Relaxed structures from a DFT study of Ru(EtCp)2 adsorbed on TiN(111), with a full layer of O in the places of the next N, and H on one O in three

They can include metastable forms and reference structures, such as a clean host or a free molecule. Learned potentials proposed many of the starting structures, and made any amorphous part.

A slab (C14H25N63O42RuTi84), relaxed in r2SCAN+rVV10 with the first 84 atoms held:
229
Lattice="13.6884 0 0 -6.8442 11.8545 0 0 0 34" pbc="T T F"
O 4.563 0 5
O 1.629 0.565 5
O 12.385 1.129 5
O 9.452 1.694 5
O 6.518 2.258 5
O 3.585 2.822 5
O 0.652 3.387 5
O -2.281 3.951 5
O 8.474 4.516 5
O 5.541 5.08 5
O 2.607 5.645 5
O -0.326 6.21 5
O -3.259 6.774 5
O 7.496 7.338 5
O 4.563 7.903 5
O 1.63 8.467 5
O -1.304 9.032 5
O -4.237 9.597 5
O 6.518 10.161 5
O 3.585 10.726 5
O 0.652 11.29 5
Ti 9.126 0 5.95
Ti 6.192 0.565 5.95
Ti 3.259 1.129 5.95
Ti 0.326 1.694 5.95
Ti 11.081 2.258 5.95
Ti 8.148 2.822 5.95
Ti 5.215 3.387 5.95
Ti 2.281 3.951 5.95
Ti -0.652 4.516 5.95
Ti 10.103 5.08 5.95
Ti 7.17 5.645 5.95
Ti 4.237 6.21 5.95
Ti 1.304 6.774 5.95
Ti -1.63 7.338 5.95
Ti -4.563 7.903 5.95
Ti 6.192 8.467 5.95
Ti 3.259 9.032 5.95
Ti 0.326 9.597 5.95
Ti -2.607 10.161 5.95
Ti -5.541 10.726 5.95
Ti 5.215 11.29 5.95
N 0 0 7.17
N 10.755 0.565 7.17
N 7.822 1.129 7.17
N 4.889 1.694 7.17
N 1.956 2.258 7.17
N -0.978 2.822 7.17
N 9.777 3.387 7.17
N 6.844 3.951 7.17
N 3.911 4.516 7.17
N 0.978 5.08 7.17
N -1.956 5.645 7.17
N 8.8 6.21 7.17
N 5.867 6.774 7.17
N 2.933 7.338 7.17
N 0 7.903 7.17
N -2.933 8.467 7.17
N 7.822 9.032 7.17
N 4.889 9.597 7.17
N 1.956 10.161 7.17
N -0.978 10.726 7.17
N -3.911 11.29 7.17
Ti 4.563 0 8.389
Ti 1.629 0.565 8.389
Ti 12.385 1.129 8.389
Ti 9.452 1.694 8.389
Ti 6.518 2.258 8.389
Ti 3.585 2.822 8.389
Ti 0.652 3.387 8.389
Ti -2.281 3.951 8.389
Ti 8.474 4.516 8.389
Ti 5.541 5.08 8.389
Ti 2.607 5.645 8.389
Ti -0.326 6.21 8.389
Ti -3.259 6.774 8.389
Ti 7.496 7.338 8.389
Ti 4.563 7.903 8.389
Ti 1.63 8.467 8.389
Ti -1.304 9.032 8.389
Ti -4.237 9.597 8.389
Ti 6.518 10.161 8.389
Ti 3.585 10.726 8.389
Ti 0.652 11.29 8.389
N 9.124 0.002 9.612
N 6.199 0.565 9.613
N 3.261 1.125 9.612
N 0.324 1.695 9.613
N 11.088 2.258 9.614
N 8.15 2.819 9.612
N 5.214 3.388 9.614
N 2.289 3.952 9.614
N -0.65 4.512 9.612
N 10.103 5.082 9.613
N 7.177 5.646 9.614
N 4.239 6.204 9.612
N 1.302 6.775 9.613
N -1.623 7.338 9.613
N -4.561 7.898 9.612
N 6.192 8.468 9.612
N 3.266 9.031 9.611
N 0.327 9.592 9.611
N -2.609 10.162 9.612
N -5.534 10.725 9.613
N 5.217 11.286 9.611
Ti 10.761 0.562 10.834
Ti 7.827 1.129 10.85
Ti 4.894 1.69 10.835
Ti 1.96 2.256 10.835
Ti 9.783 3.384 10.836
Ti 6.849 3.95 10.835
Ti 0.983 5.076 10.835
Ti -1.951 5.643 10.836
Ti 5.871 6.771 10.836
Ti 2.937 7.336 10.834
Ti 0.004 7.901 10.849
Ti -2.928 8.464 10.835
Ti 7.826 9.028 10.833
Ti 1.961 10.157 10.83
Ti -0.975 10.723 10.832
Ti -6.84 11.851 10.833
Ti -0.972 2.823 10.851
Ti 3.917 4.515 10.853
Ti 8.806 6.207 10.851
Ti 4.894 9.595 10.85
Ti -3.906 11.289 10.85
N 1.643 0.555 12.066
N 12.389 1.135 12.068
N 9.444 1.689 12.067
N 6.532 2.248 12.068
N 3.591 2.832 12.07
N 0.643 3.382 12.068
N -2.267 3.94 12.069
N 8.479 4.526 12.07
N 5.533 5.075 12.07
N 2.621 5.635 12.069
N -0.32 6.219 12.07
N -3.267 6.768 12.068
N 7.508 7.329 12.07
N 4.571 7.91 12.065
N 1.621 8.461 12.063
N -1.291 9.021 12.067
N -4.23 9.605 12.066
N 6.509 10.155 12.065
N 3.599 10.718 12.061
N 0.656 11.3 12.063
N -2.29 11.849 12.067
Ti 6.118 0.537 13.249
Ti 0.389 1.641 13.243
Ti 5.281 3.332 13.248
Ti 10.169 5.027 13.248
Ti 1.37 6.722 13.25
Ti 3.201 9.008 13.233
Ti 0.345 9.673 13.246
Ti -2.542 10.108 13.248
Ti -5.612 10.697 13.241
Ti 2.345 11.803 13.24
Ti 3.278 1.206 13.254
Ti 11.008 2.229 13.254
Ti 8.167 2.9 13.254
Ti 2.206 3.923 13.253
Ti -0.634 4.592 13.255
Ti 7.095 5.618 13.254
Ti 4.255 6.29 13.255
Ti -1.704 7.31 13.254
Ti -4.545 7.981 13.251
Ti 6.247 8.421 13.254
Ti 5.227 11.355 13.256
O 10.761 0.559 14.272
O 4.896 1.69 14.27
O 1.959 2.252 14.271
O 9.785 3.383 14.27
O 6.851 3.948 14.271
O 0.986 5.079 14.27
O -1.949 5.642 14.271
O 5.875 6.772 14.273
O 2.937 7.339 14.267
O -2.927 8.465 14.268
O 7.829 9.03 14.263
O 1.958 10.163 14.256
O -0.968 10.721 14.269
O -6.835 11.85 14.262
O 7.828 1.123 14.373
O -0.973 2.816 14.381
O 3.917 4.512 14.383
O 8.806 6.208 14.385
O 0.01 7.903 14.385
O 4.885 9.589 14.392
O -3.909 11.284 14.383
H 7.81 1.087 15.337
H -0.967 2.783 15.345
H 3.924 4.503 15.346
H 8.828 6.2 15.348
H 0.018 7.9 15.348
H -3.915 11.263 15.346
H 4.85 9.558 15.373
H 2.739 9.146 16.014
H 6.614 10.675 16.117
H 9.756 0.014 16.538
H 6.882 8.027 16.533
H 0.001 1.181 16.602
H 0.503 11.238 16.68
H 11.967 0.888 16.832
C 2.915 9.131 17.075
C 6.595 10.179 17.075
H 7.539 1.057 17.268
C 12.871 1.257 17.322
C 6.764 8.776 17.302
C 7.796 0.008 17.458
H 3.292 6.971 17.497
C 2.471 11.662 17.518
H -0.962 2.312 17.576
C 3.174 7.977 17.87
C 2.828 10.273 17.936
Ru 4.828 9.383 18.137
H 9.753 0.523 18.221
C 6.464 10.834 18.339
H 0.481 11.595 18.406
C 13.188 0.454 18.58
C 6.753 8.558 18.712
H 0.443 0.816 19.007
H 6.858 7.606 19.21
C 3.244 8.393 19.235
H 12.426 0.632 19.345
C 3.026 9.806 19.274
C 6.564 9.823 19.349
H 3.432 7.756 20.085
H 3.02 10.422 20.162
H 6.509 9.994 20.415

A slab (C14H25N63O42RuTi84), relaxed in r2SCAN+rVV10 with the first 84 atoms held:
229
Lattice="13.6884 0 0 -6.8442 11.8545 0 0 0 34" pbc="T T F"
O 4.563 0 5
O 1.629 0.565 5
O 12.385 1.129 5
O 9.452 1.694 5
O 6.518 2.258 5
O 3.585 2.822 5
O 0.652 3.387 5
O -2.281 3.951 5
O 8.474 4.516 5
O 5.541 5.08 5
O 2.607 5.645 5
O -0.326 6.21 5
O -3.259 6.774 5
O 7.496 7.338 5
O 4.563 7.903 5
O 1.63 8.467 5
O -1.304 9.032 5
O -4.237 9.597 5
O 6.518 10.161 5
O 3.585 10.726 5
O 0.652 11.29 5
Ti 9.126 0 5.95
Ti 6.192 0.565 5.95
Ti 3.259 1.129 5.95
Ti 0.326 1.694 5.95
Ti 11.081 2.258 5.95
Ti 8.148 2.822 5.95
Ti 5.215 3.387 5.95
Ti 2.281 3.951 5.95
Ti -0.652 4.516 5.95
Ti 10.103 5.08 5.95
Ti 7.17 5.645 5.95
Ti 4.237 6.21 5.95
Ti 1.304 6.774 5.95
Ti -1.63 7.338 5.95
Ti -4.563 7.903 5.95
Ti 6.192 8.467 5.95
Ti 3.259 9.032 5.95
Ti 0.326 9.597 5.95
Ti -2.607 10.161 5.95
Ti -5.541 10.726 5.95
Ti 5.215 11.29 5.95
N 0 0 7.17
N 10.755 0.565 7.17
N 7.822 1.129 7.17
N 4.889 1.694 7.17
N 1.956 2.258 7.17
N -0.978 2.822 7.17
N 9.777 3.387 7.17
N 6.844 3.951 7.17
N 3.911 4.516 7.17
N 0.978 5.08 7.17
N -1.956 5.645 7.17
N 8.8 6.21 7.17
N 5.867 6.774 7.17
N 2.933 7.338 7.17
N 0 7.903 7.17
N -2.933 8.467 7.17
N 7.822 9.032 7.17
N 4.889 9.597 7.17
N 1.956 10.161 7.17
N -0.978 10.726 7.17
N -3.911 11.29 7.17
Ti 4.563 0 8.389
Ti 1.629 0.565 8.389
Ti 12.385 1.129 8.389
Ti 9.452 1.694 8.389
Ti 6.518 2.258 8.389
Ti 3.585 2.822 8.389
Ti 0.652 3.387 8.389
Ti -2.281 3.951 8.389
Ti 8.474 4.516 8.389
Ti 5.541 5.08 8.389
Ti 2.607 5.645 8.389
Ti -0.326 6.21 8.389
Ti -3.259 6.774 8.389
Ti 7.496 7.338 8.389
Ti 4.563 7.903 8.389
Ti 1.63 8.467 8.389
Ti -1.304 9.032 8.389
Ti -4.237 9.597 8.389
Ti 6.518 10.161 8.389
Ti 3.585 10.726 8.389
Ti 0.652 11.29 8.389
N 9.124 0.002 9.612
N 6.199 0.565 9.613
N 3.261 1.125 9.612
N 0.325 1.695 9.613
N 11.088 2.258 9.614
N 8.15 2.819 9.612
N 5.213 3.389 9.614
N 2.289 3.952 9.614
N -0.649 4.512 9.612
N 10.103 5.082 9.613
N 7.177 5.646 9.614
N 4.239 6.204 9.612
N 1.302 6.775 9.613
N -1.623 7.338 9.613
N -4.561 7.898 9.612
N 6.192 8.468 9.612
N 3.266 9.031 9.611
N 0.328 9.592 9.611
N -2.609 10.162 9.612
N -5.534 10.725 9.612
N 5.217 11.286 9.611
Ti 10.761 0.562 10.834
Ti 7.827 1.129 10.85
Ti 4.894 1.69 10.835
Ti 1.96 2.256 10.835
Ti 9.783 3.384 10.836
Ti 6.85 3.95 10.835
Ti 0.983 5.076 10.836
Ti -1.951 5.643 10.835
Ti 5.871 6.771 10.836
Ti 2.938 7.336 10.834
Ti 0.004 7.901 10.849
Ti -2.928 8.464 10.834
Ti 7.826 9.028 10.833
Ti 1.961 10.157 10.83
Ti -0.974 10.723 10.832
Ti -6.839 11.851 10.832
Ti -0.972 2.823 10.851
Ti 3.917 4.515 10.853
Ti 8.806 6.207 10.85
Ti 4.894 9.595 10.85
Ti -3.905 11.289 10.85
N 1.644 0.555 12.065
N 12.389 1.135 12.068
N 9.444 1.689 12.066
N 6.532 2.248 12.068
N 3.591 2.832 12.07
N 0.644 3.382 12.068
N -2.267 3.94 12.069
N 8.48 4.526 12.07
N 5.533 5.075 12.07
N 2.621 5.635 12.07
N -0.319 6.219 12.07
N -3.267 6.768 12.068
N 7.508 7.329 12.069
N 4.571 7.91 12.065
N 1.622 8.461 12.064
N -1.29 9.021 12.067
N -4.229 9.605 12.065
N 6.51 10.155 12.064
N 3.599 10.718 12.062
N 0.657 11.3 12.063
N -2.29 11.849 12.067
Ti 6.119 0.537 13.25
Ti 0.389 1.641 13.242
Ti 5.281 3.332 13.248
Ti 10.169 5.027 13.248
Ti 1.371 6.722 13.25
Ti 3.201 9.007 13.235
Ti 0.345 9.673 13.246
Ti -2.542 10.108 13.248
Ti -5.611 10.697 13.239
Ti 2.345 11.803 13.24
Ti 3.278 1.206 13.254
Ti 11.008 2.229 13.253
Ti 8.167 2.9 13.254
Ti 2.206 3.922 13.254
Ti -0.633 4.592 13.256
Ti 7.095 5.618 13.254
Ti 4.255 6.29 13.255
Ti -1.704 7.31 13.254
Ti -4.544 7.981 13.25
Ti 6.247 8.421 13.253
Ti 5.228 11.356 13.256
O 10.761 0.559 14.271
O 4.896 1.69 14.27
O 1.96 2.252 14.271
O 9.785 3.383 14.27
O 6.851 3.948 14.271
O 0.986 5.079 14.27
O -1.949 5.642 14.271
O 5.876 6.772 14.273
O 2.937 7.339 14.269
O -2.927 8.465 14.268
O 7.829 9.031 14.261
O 1.958 10.163 14.256
O -0.968 10.721 14.269
O -6.835 11.85 14.261
O 7.828 1.123 14.373
O -0.972 2.815 14.382
O 3.917 4.513 14.383
O 8.807 6.208 14.385
O 0.009 7.903 14.384
O 4.888 9.589 14.391
O -3.909 11.283 14.383
H 7.812 1.088 15.337
H -0.964 2.781 15.345
H 3.924 4.503 15.346
H 8.828 6.202 15.347
H 0.016 7.901 15.348
H -3.916 11.261 15.345
H 4.858 9.561 15.373
H 2.755 9.214 16.024
H 6.658 10.665 16.108
H 6.877 8.01 16.51
H 9.821 0.078 16.557
H 0.082 1.168 16.598
H 0.562 11.307 16.72
H 12.048 0.895 16.856
C 2.94 9.192 17.084
C 6.641 10.164 17.064
H 7.618 1.135 17.282
C -0.723 1.251 17.332
C 6.782 8.757 17.283
C 7.866 0.086 17.485
H 3.28 7.023 17.496
C 2.538 11.727 17.538
H -0.849 2.306 17.593
C 3.183 8.029 17.873
C 2.88 10.331 17.949
Ru 4.865 9.402 18.135
H 9.831 0.579 18.242
C 6.535 10.817 18.332
H 0.555 11.69 18.44
C 13.288 0.437 18.581
C 6.777 8.533 18.692
H 0.555 0.781 18.996
H 6.864 7.577 19.185
C 3.268 8.439 19.239
C 6.62 9.799 19.337
C 3.077 9.856 19.284
H 12.539 0.623 19.356
H 3.449 7.796 20.087
H 3.087 10.469 20.174
H 6.576 9.967 20.403

A slab (C14H25N63O42RuTi84), relaxed in r2SCAN+rVV10 with the first 84 atoms held:
229
Lattice="13.6884 0 0 -6.8442 11.8545 0 0 0 34" pbc="T T F"
O 4.563 0 5
O 1.629 0.565 5
O 12.385 1.129 5
O 9.452 1.694 5
O 6.518 2.258 5
O 3.585 2.822 5
O 0.652 3.387 5
O -2.281 3.951 5
O 8.474 4.516 5
O 5.541 5.08 5
O 2.607 5.645 5
O -0.326 6.21 5
O -3.259 6.774 5
O 7.496 7.338 5
O 4.563 7.903 5
O 1.63 8.467 5
O -1.304 9.032 5
O -4.237 9.597 5
O 6.518 10.161 5
O 3.585 10.726 5
O 0.652 11.29 5
Ti 9.126 0 5.95
Ti 6.192 0.565 5.95
Ti 3.259 1.129 5.95
Ti 0.326 1.694 5.95
Ti 11.081 2.258 5.95
Ti 8.148 2.822 5.95
Ti 5.215 3.387 5.95
Ti 2.281 3.951 5.95
Ti -0.652 4.516 5.95
Ti 10.103 5.08 5.95
Ti 7.17 5.645 5.95
Ti 4.237 6.21 5.95
Ti 1.304 6.774 5.95
Ti -1.63 7.338 5.95
Ti -4.563 7.903 5.95
Ti 6.192 8.467 5.95
Ti 3.259 9.032 5.95
Ti 0.326 9.597 5.95
Ti -2.607 10.161 5.95
Ti -5.541 10.726 5.95
Ti 5.215 11.29 5.95
N 0 0 7.17
N 10.755 0.565 7.17
N 7.822 1.129 7.17
N 4.889 1.694 7.17
N 1.956 2.258 7.17
N -0.978 2.822 7.17
N 9.777 3.387 7.17
N 6.844 3.951 7.17
N 3.911 4.516 7.17
N 0.978 5.08 7.17
N -1.956 5.645 7.17
N 8.8 6.21 7.17
N 5.867 6.774 7.17
N 2.933 7.338 7.17
N 0 7.903 7.17
N -2.933 8.467 7.17
N 7.822 9.032 7.17
N 4.889 9.597 7.17
N 1.956 10.161 7.17
N -0.978 10.726 7.17
N -3.911 11.29 7.17
Ti 4.563 0 8.389
Ti 1.629 0.565 8.389
Ti 12.385 1.129 8.389
Ti 9.452 1.694 8.389
Ti 6.518 2.258 8.389
Ti 3.585 2.822 8.389
Ti 0.652 3.387 8.389
Ti -2.281 3.951 8.389
Ti 8.474 4.516 8.389
Ti 5.541 5.08 8.389
Ti 2.607 5.645 8.389
Ti -0.326 6.21 8.389
Ti -3.259 6.774 8.389
Ti 7.496 7.338 8.389
Ti 4.563 7.903 8.389
Ti 1.63 8.467 8.389
Ti -1.304 9.032 8.389
Ti -4.237 9.597 8.389
Ti 6.518 10.161 8.389
Ti 3.585 10.726 8.389
Ti 0.652 11.29 8.389
N 9.124 0.002 9.613
N 6.199 0.564 9.614
N 3.261 1.125 9.613
N 0.325 1.695 9.613
N 11.088 2.258 9.613
N 8.15 2.818 9.612
N 5.214 3.388 9.612
N 2.288 3.952 9.613
N -0.65 4.511 9.611
N 10.102 5.082 9.612
N 7.177 5.645 9.613
N 4.239 6.205 9.612
N 1.302 6.775 9.612
N -1.623 7.339 9.612
N -4.561 7.899 9.612
N 6.192 8.469 9.612
N 3.266 9.033 9.613
N 0.328 9.593 9.612
N -2.609 10.163 9.613
N -5.534 10.726 9.614
N 5.217 11.286 9.612
Ti 10.759 0.562 10.835
Ti 4.894 1.691 10.835
Ti 1.96 2.256 10.836
Ti 9.782 3.383 10.833
Ti 6.849 3.949 10.835
Ti 0.983 5.078 10.835
Ti -1.951 5.643 10.832
Ti 8.804 6.208 10.85
Ti 5.872 6.772 10.833
Ti 2.938 7.336 10.832
Ti -2.929 8.464 10.833
Ti 7.827 9.031 10.835
Ti 1.96 10.158 10.834
Ti -0.973 10.723 10.837
Ti -6.838 11.851 10.835
Ti 7.827 1.129 10.851
Ti -0.972 2.821 10.851
Ti 3.917 4.513 10.85
Ti 0.005 7.902 10.851
Ti 4.894 9.596 10.851
Ti -3.905 11.29 10.852
N 1.642 0.554 12.07
N 12.391 1.139 12.069
N 9.443 1.687 12.068
N 6.531 2.247 12.069
N 3.591 2.833 12.069
N 0.645 3.38 12.068
N -2.269 3.94 12.064
N 8.479 4.526 12.067
N 5.534 5.074 12.066
N 2.618 5.635 12.066
N -0.318 6.217 12.063
N -3.267 6.769 12.064
N 7.51 7.328 12.068
N 4.571 7.912 12.064
N 1.62 8.462 12.066
N -1.289 9.025 12.066
N -4.23 9.607 12.069
N 6.51 10.155 12.068
N 3.599 10.717 12.066
N 0.658 11.297 12.071
N -2.289 11.848 12.069
Ti 8.166 2.9 13.25
Ti 5.28 3.333 13.25
Ti -0.633 4.591 13.246
Ti 10.168 5.028 13.243
Ti 4.255 6.284 13.242
Ti -1.69 7.316 13.236
Ti 6.257 8.414 13.249
Ti 3.19 9.005 13.239
Ti 2.346 11.798 13.249
Ti 6.118 0.535 13.253
Ti 3.279 1.207 13.252
Ti 0.391 1.64 13.252
Ti 11.006 2.23 13.251
Ti 2.207 3.924 13.254
Ti 7.096 5.617 13.253
Ti 1.359 6.724 13.25
Ti -4.541 7.98 13.252
Ti 0.342 9.664 13.263
Ti -2.542 10.104 13.251
Ti -5.616 10.697 13.252
Ti 5.233 11.367 13.253
O 10.761 0.562 14.27
O 4.896 1.691 14.27
O 1.962 2.255 14.271
O 9.785 3.387 14.268
O 6.851 3.949 14.27
O 0.983 5.079 14.272
O -1.951 5.637 14.261
O 5.871 6.771 14.268
O 2.943 7.332 14.261
O -2.925 8.461 14.267
O 7.83 9.027 14.268
O 1.965 10.154 14.269
O -0.972 10.722 14.272
O -6.837 11.851 14.27
O 7.829 1.126 14.383
O -0.974 2.822 14.377
O 3.917 4.516 14.377
O 8.809 6.207 14.384
O 0.002 7.896 14.39
O 4.89 9.591 14.384
O -3.906 11.286 14.383
H 7.833 1.132 15.345
H -1.007 2.835 15.341
H 3.943 4.551 15.34
H 8.814 6.21 15.348
H 4.873 9.59 15.347
H -3.909 11.289 15.345
H -0.012 7.881 15.371
H -1.865 7.017 16.039
H 1.954 8.337 15.987
H 10.988 4.079 16.549
H -0.3 4.755 16.613
H 2.191 5.623 16.58
H 4.506 6.565 16.567
C -1.735 7.111 17.103
C 1.822 8.347 17.055
H 11.929 2.724 17.202
H 4.574 4.91 17.207
C -2.07 3.76 17.381
C 4.183 5.919 17.387
C 2.658 5.917 17.526
H -2.471 9.18 17.524
H 1.117 10.429 17.457
C -0.864 4.69 17.551
C 1.412 9.465 17.842
C 2.131 7.256 17.93
C -2.09 8.242 17.899
C -1.273 6.067 17.967
Ru 0.035 7.799 18.213
H 11.006 3.749 18.285
H -0.181 4.28 18.301
H 2.355 5.175 18.271
H 4.658 6.276 18.303
C 1.477 9.081 19.215
C -1.366 6.562 19.308
C 1.923 7.723 19.269
C -1.865 7.902 19.267
H -2.035 8.542 20.119
H 1.23 9.702 20.063
H -1.093 6.014 20.198
H 2.071 7.139 20.166

The free adsorbate (C14H18Ru), relaxed in r2SCAN+rVV10:
33
C14H18Ru
Ru 0.384 -1.149 0.209
C -1.594 -1.189 1.112
C -1.576 -0.203 0.073
C -1.912 1.244 0.231
C -3.414 1.5 0.091
C -1.295 -0.891 -1.153
C -1.137 -2.282 -0.869
C -1.322 -2.467 0.534
H -1.783 -0.991 2.157
H -1.569 1.587 1.211
H -1.367 1.83 -0.514
H -3.771 1.185 -0.89
H -3.645 2.56 0.214
H -3.974 0.94 0.843
H -1.221 -0.43 -2.127
H -0.918 -3.056 -1.588
H -1.267 -3.405 1.064
C 2.308 -0.666 -0.694
C 1.994 0.327 0.291
C 1.864 1.802 0.075
C 1.556 2.189 -1.366
C 1.896 -0.349 1.55
C 2.149 -1.739 1.344
C 2.402 -1.936 -0.047
H 2.448 -0.487 -1.748
H 1.084 2.186 0.74
H 2.796 2.289 0.388
H 0.667 1.666 -1.723
H 2.383 1.931 -2.029
H 1.385 3.262 -1.454
H 1.674 0.123 2.496
H 2.148 -2.505 2.104
H 2.627 -2.876 -0.525

A slab (C14H25N63O42RuTi84), relaxed in rev-vdW-DF2 with the first 84 atoms held:
229
Lattice="13.7076 0 0 -6.8538 11.8711 0 0 0 34.0476" pbc="T T F"
O 4.569 0 5.007
O 1.631 0.566 5.007
O 12.402 1.131 5.007
O 9.465 1.696 5.007
O 6.527 2.261 5.007
O 3.59 2.826 5.007
O 0.653 3.392 5.007
O -2.284 3.956 5.007
O 8.486 4.522 5.007
O 5.549 5.087 5.007
O 2.611 5.653 5.007
O -0.327 6.219 5.007
O -3.264 6.784 5.007
O 7.506 7.348 5.007
O 4.569 7.914 5.007
O 1.632 8.479 5.007
O -1.306 9.045 5.007
O -4.243 9.61 5.007
O 6.527 10.175 5.007
O 3.59 10.741 5.007
O 0.653 11.306 5.007
Ti 9.139 0 5.958
Ti 6.201 0.566 5.958
Ti 3.264 1.131 5.958
Ti 0.327 1.696 5.958
Ti 11.097 2.261 5.958
Ti 8.159 2.826 5.958
Ti 5.222 3.392 5.958
Ti 2.284 3.956 5.958
Ti -0.653 4.522 5.958
Ti 10.117 5.087 5.958
Ti 7.18 5.653 5.958
Ti 4.243 6.219 5.958
Ti 1.306 6.784 5.958
Ti -1.632 7.348 5.958
Ti -4.569 7.914 5.958
Ti 6.201 8.479 5.958
Ti 3.264 9.045 5.958
Ti 0.327 9.61 5.958
Ti -2.611 10.175 5.958
Ti -5.549 10.741 5.958
Ti 5.222 11.306 5.958
N 0 0 7.18
N 10.77 0.566 7.18
N 7.833 1.131 7.18
N 4.896 1.696 7.18
N 1.959 2.261 7.18
N -0.979 2.826 7.18
N 9.791 3.392 7.18
N 6.854 3.956 7.18
N 3.917 4.522 7.18
N 0.979 5.087 7.18
N -1.959 5.653 7.18
N 8.812 6.219 7.18
N 5.875 6.784 7.18
N 2.937 7.348 7.18
N 0 7.914 7.18
N -2.937 8.479 7.18
N 7.833 9.045 7.18
N 4.896 9.61 7.18
N 1.959 10.175 7.18
N -0.979 10.741 7.18
N -3.917 11.306 7.18
Ti 4.569 0 8.401
Ti 1.631 0.566 8.401
Ti 12.402 1.131 8.401
Ti 9.465 1.696 8.401
Ti 6.527 2.261 8.401
Ti 3.59 2.826 8.401
Ti 0.653 3.392 8.401
Ti -2.284 3.956 8.401
Ti 8.486 4.522 8.401
Ti 5.549 5.087 8.401
Ti 2.611 5.653 8.401
Ti -0.327 6.219 8.401
Ti -3.264 6.784 8.401
Ti 7.506 7.348 8.401
Ti 4.569 7.914 8.401
Ti 1.632 8.479 8.401
Ti -1.306 9.045 8.401
Ti -4.243 9.61 8.401
Ti 6.527 10.175 8.401
Ti 3.59 10.741 8.401
Ti 0.653 11.306 8.401
N 9.137 0.002 9.625
N 6.208 0.566 9.626
N 3.266 1.127 9.625
N 0.325 1.698 9.626
N 11.104 2.262 9.627
N 8.162 2.823 9.626
N 5.221 3.393 9.627
N 2.292 3.958 9.627
N -0.65 4.519 9.626
N 10.117 5.089 9.626
N 7.187 5.654 9.628
N 4.245 6.213 9.626
N 1.305 6.785 9.626
N -1.625 7.348 9.626
N -4.567 7.909 9.626
N 6.2 8.48 9.625
N 3.271 9.044 9.625
N 0.328 9.606 9.625
N -2.612 10.177 9.625
N -5.542 10.741 9.626
N 5.224 11.302 9.625
Ti 10.776 0.564 10.849
Ti 4.9 1.693 10.849
Ti 1.963 2.259 10.849
Ti 6.859 3.956 10.85
Ti -1.954 5.651 10.85
Ti 2.942 7.347 10.85
Ti -2.932 8.476 10.849
Ti 7.837 9.041 10.847
Ti 1.964 10.172 10.846
Ti -0.976 10.739 10.847
Ti -6.849 11.868 10.847
Ti 7.838 1.131 10.865
Ti -0.974 2.827 10.866
Ti 9.796 3.389 10.85
Ti 3.922 4.522 10.868
Ti 0.984 5.084 10.85
Ti 8.819 6.216 10.866
Ti 5.879 6.781 10.851
Ti 0.004 7.912 10.865
Ti 4.901 9.609 10.865
Ti -3.911 11.305 10.865
N 1.646 0.556 12.079
N 12.407 1.137 12.082
N 9.457 1.691 12.081
N 6.541 2.252 12.082
N 3.596 2.836 12.084
N 0.645 3.387 12.082
N -2.27 3.946 12.083
N 8.492 4.533 12.084
N 5.541 5.083 12.085
N 2.625 5.643 12.085
N -0.319 6.229 12.084
N -3.271 6.778 12.082
N 7.518 7.34 12.084
N 4.577 7.922 12.08
N 1.625 8.473 12.079
N -1.292 9.034 12.081
N -4.235 9.618 12.079
N 6.519 10.169 12.079
N 3.604 10.733 12.077
N 0.658 11.316 12.078
N -2.294 11.865 12.082
Ti 6.128 0.537 13.266
Ti 3.282 1.207 13.271
Ti 0.389 1.644 13.258
Ti 11.024 2.232 13.269
Ti 8.179 2.904 13.27
Ti 5.288 3.337 13.266
Ti 2.21 3.928 13.271
Ti -0.634 4.599 13.271
Ti 10.183 5.034 13.265
Ti 7.106 5.626 13.271
Ti 4.261 6.298 13.273
Ti 1.373 6.732 13.268
Ti -1.705 7.321 13.27
Ti -4.551 7.992 13.267
Ti 6.255 8.434 13.271
Ti 3.207 9.019 13.255
Ti 0.345 9.687 13.263
Ti -2.546 10.122 13.265
Ti -5.618 10.712 13.256
Ti 5.235 11.371 13.273
Ti 2.348 11.82 13.259
O 10.775 0.56 14.299
O 4.903 1.692 14.296
O 1.962 2.255 14.297
O 9.799 3.388 14.297
O 6.86 3.954 14.297
O 0.987 5.086 14.296
O -1.952 5.65 14.296
O 5.884 6.782 14.3
O 2.943 7.35 14.297
O -2.931 8.477 14.294
O 7.84 9.044 14.288
O 1.961 10.177 14.283
O -0.969 10.736 14.295
O -6.844 11.867 14.287
O 7.837 1.127 14.398
O -0.973 2.822 14.403
O 3.923 4.519 14.409
O 8.82 6.217 14.409
O 0.009 7.914 14.409
O 4.899 9.605 14.42
O -3.914 11.299 14.408
H 7.817 1.103 15.373
H -0.966 2.796 15.377
H 3.929 4.509 15.381
H 8.841 6.208 15.382
H 0.013 7.912 15.383
H 4.877 9.588 15.414
H -3.92 11.277 15.381
H 2.785 9.371 16.093
H 6.719 10.743 16.175
H 6.952 8.079 16.595
H 9.913 0.2 16.696
H 0.157 1.254 16.672
H 12.125 0.995 16.933
H 0.624 11.419 16.852
C 6.704 10.246 17.142
C 2.987 9.315 17.158
C -0.654 1.341 17.412
H 7.708 1.255 17.372
C 6.847 8.835 17.369
H 3.309 7.12 17.507
C 7.942 0.202 17.608
H -0.768 2.404 17.679
C 2.607 11.845 17.675
C 3.224 8.124 17.916
C 2.939 10.434 18.058
Ru 4.921 9.485 18.213
H 9.909 0.67 18.404
C 6.592 10.906 18.412
H 0.606 11.851 18.571
C 13.368 0.516 18.661
C 6.838 8.616 18.783
H 0.627 0.852 19.08
H 6.931 7.655 19.285
C 3.317 8.497 19.298
H 12.616 0.711 19.444
C 3.137 9.919 19.383
C 6.675 9.889 19.424
H 3.493 7.824 20.133
H 3.151 10.51 20.297
H 6.632 10.062 20.498
